Relaxed structures from a DFT study of gaseous BMe2(OSiMe3); name: dimethyl(trimethylsiloxy)borane

They can include metastable forms and fragments. An ion may have rearranged or come apart. Learned potentials proposed many of the starting structures.

The neutral form of BMe2(OSiMe3) (1 B, 5 C, 15 H, 1 O and 1 Si atoms, singlet), relaxed in ωB97X-D3(BJ):
23
pbc="F F F"
B -0.094 -0.643 1.569
C -1.083 -1.772 1.054
H -1.012 -2.694 1.651
H -0.962 -2.032 -0.009
H -2.119 -1.403 1.176
C 0.339 -0.585 3.087
H 0.782 0.379 3.376
H 1.1 -1.368 3.264
H -0.496 -0.821 3.768
C 1.128 2.291 -1.139
Si 0.271 0.656 -0.897
C 1.126 -0.674 -1.89
C -1.527 0.796 -1.382
O 0.401 0.307 0.725
H 2.184 2.23 -0.831
H 1.098 2.6 -2.197
H 0.646 3.08 -0.54
H 0.643 -1.655 -1.768
H 1.111 -0.421 -2.963
H 2.18 -0.773 -1.583
H -2.046 1.535 -0.751
H -1.614 1.129 -2.43
H -2.056 -0.164 -1.289

The cation of BMe2(OSiMe3) (1 B, 5 C, 15 H, 1 O and 1 Si atoms, charge +1, doublet), relaxed in ωB97X-D3(BJ):
23
pbc="F F F"
B -0.234 -0.845 1.414
C -1.143 -1.97 2.115
H -0.629 -2.505 2.921
H -1.453 -2.651 1.308
H -2.015 -1.429 2.52
C 0.904 -0.262 2.562
H 1.224 0.71 2.166
H 1.687 -1.034 2.526
H 0.408 -0.213 3.538
C 1.281 1.82 -0.722
Si 0.033 0.555 -1.24
C 0.671 -0.698 -2.434
C -1.627 1.247 -1.649
O -0.244 -0.365 0.239
H 2.221 1.36 -0.381
H 1.523 2.452 -1.593
H 0.894 2.485 0.066
H -0.065 -1.496 -2.617
H 0.877 -0.208 -3.4
H 1.61 -1.155 -2.086
H -2.004 1.905 -0.852
H -1.552 1.848 -2.571
H -2.365 0.451 -1.831

The neutral form of BMe(OSiMe3) (1 B, 4 C, 12 H, 1 O and 1 Si atoms, doublet), relaxed in ωB97X-D3(BJ):
19
pbc="F F F"
B -0.827 1.728 -0.495
C -1.336 2.736 -1.589
H -2.42 2.573 -1.724
H -0.843 2.571 -2.563
H -1.212 3.787 -1.288
C 1.042 -1.957 -0.805
Si 0.325 -0.637 0.292
C 1.623 0.103 1.403
C -1.119 -1.281 1.275
O -0.231 0.561 -0.755
H 1.436 -2.793 -0.205
H 1.867 -1.557 -1.415
H 0.277 -2.359 -1.488
H 1.196 0.913 2.014
H 2.036 -0.659 2.083
H 2.455 0.521 0.814
H -1.903 -1.678 0.611
H -1.562 -0.479 1.886
H -0.802 -2.092 1.95

The cation of BMe(OSiMe3) (1 B, 4 C, 12 H, 1 O and 1 Si atoms, charge +1, singlet), relaxed in ωB97X-D3(BJ):
19
pbc="F F F"
B 1.415 1.486 -0.229
C 2.452 2.571 -0.393
H 3.381 2.146 -0.807
H 2.08 3.35 -1.077
H 2.675 3.031 0.584
C -2.095 -0.041 -0.854
Si -0.667 -0.698 0.106
C 0.174 -2.164 -0.627
C -0.894 -0.747 1.933
O 0.574 0.606 -0.099
H -1.846 0.097 -1.917
H -2.925 -0.765 -0.8
H -2.461 0.912 -0.445
H 0.408 -2.013 -1.692
H -0.5 -3.035 -0.557
H 1.099 -2.419 -0.089
H 0.038 -1.01 2.456
H -1.641 -1.519 2.18
H -1.267 0.211 2.326

The anion of BMe(OSiMe3) (1 B, 4 C, 12 H, 1 O and 1 Si atoms, charge -1, singlet), relaxed in ωB97X-D3(BJ):
19
pbc="F F F"
B 0.051 0.301 -1.734
C -1.06 -0.568 -2.55
H -0.92 -1.654 -2.379
H -1.014 -0.378 -3.638
H -2.085 -0.336 -2.198
C 1.922 -0.484 0.833
Si 0.192 0.126 0.329
C 0.027 1.833 1.151
C -1.019 -1.001 1.29
O 0.905 1.127 -2.242
H 2.683 0.131 0.326
H 2.079 -1.531 0.521
H 2.086 -0.422 1.924
H -1 2.225 1.044
H 0.276 1.808 2.227
H 0.705 2.54 0.645
H -0.942 -2.046 0.941
H -2.064 -0.679 1.132
H -0.822 -0.991 2.378
